Relaxed crystal structures

Hf3SiO8 (P-43m), relaxed in r2SCAN0:
{"group": "P-43m", "cell": {"a": 4.977}, "sites": [["Hf", "3c", 0, 0.5, 0.5], ["Si", "1a", 0, 0, 0], ["O", "4e", 0.1927, 0.1927, 0.1927], ["O", "4e", 0.6957, 0.6957, 0.6957]]}

Sr4Bi2O (I4mm), relaxed in r2SCAN0:
{"group": "I4mm", "cell": {"a": 4.998, "c": 17.629}, "sites": [["Sr", "2a", 0, 0, 0], ["Sr", "2a", 0, 0, 0.3364], ["Sr", "4b", 0, 0.5, 0.1619], ["Bi", "2a", 0, 0, 0.5249], ["Bi", "2a", 0, 0, 0.8017], ["O", "2a", 0, 0, 0.1515]]}

TmAgTe2 (P-421m), relaxed in r2SCAN0:
{"group": "P-42_1m", "cell": {"a": 7.103, "c": 4.582}, "sites": [["Ag", "2a", 0, 0, 0], ["Tm", "2c", 0, 0.5, 0.2074], ["Te", "4e", 0.2013, 0.7013, 0.7181]]}

Mg2Ge (Fm-3m), relaxed in r2SCAN0:
{"group": "Fm-3m", "cell": {"a": 6.349}, "sites": [["Mg", "8c", 0.25, 0.25, 0.25], ["Ge", "4a", 0, 0, 0]]}

CuRhTe4 (P2/m), relaxed in r2SCAN0:
{"group": "P2/m", "cell": {"a": 5.394, "b": 3.941, "c": 7.255, "beta": 89.07}, "sites": [["Cu", "1a", 0, 0, 0], ["Rh", "1f", 0, 0.5, 0.5], ["Te", "2m", 0.2869, 0, 0.6154], ["Te", "2n", 0.1993, 0.5, 0.1651]]}

CuRhTe4 (P21/c), relaxed in r2SCAN0:
{"group": "P2_1/c", "cell": {"a": 6.638, "b": 6.507, "c": 6.508, "beta": 91.41}, "sites": [["Cu", "2a", 0, 0, 0], ["Rh", "2d", 0.5, 0, 0.5], ["Te", "4e", 0.3861, 0.37, 0.3682], ["Te", "4e", 0.8713, 0.1131, 0.6198]]}

AgGaTe2 (I-42d), relaxed in r2SCAN0:
{"group": "I-42d", "cell": {"a": 6.364, "c": 12.012}, "sites": [["Ag", "4a", 0, 0, 0], ["Ga", "4b", 0, 0, 0.5], ["Te", "8d", 0.273, 0.25, 0.125]]}

Sr4Bi2O (I4/mmm), relaxed in r2SCAN0:
{"group": "I4/mmm", "cell": {"a": 5.006, "c": 17.502}, "sites": [["Sr", "4c", 0, 0.5, 0], ["Sr", "4e", 0, 0, 0.167], ["Bi", "4e", 0, 0, 0.3612], ["O", "2a", 0, 0, 0]]}
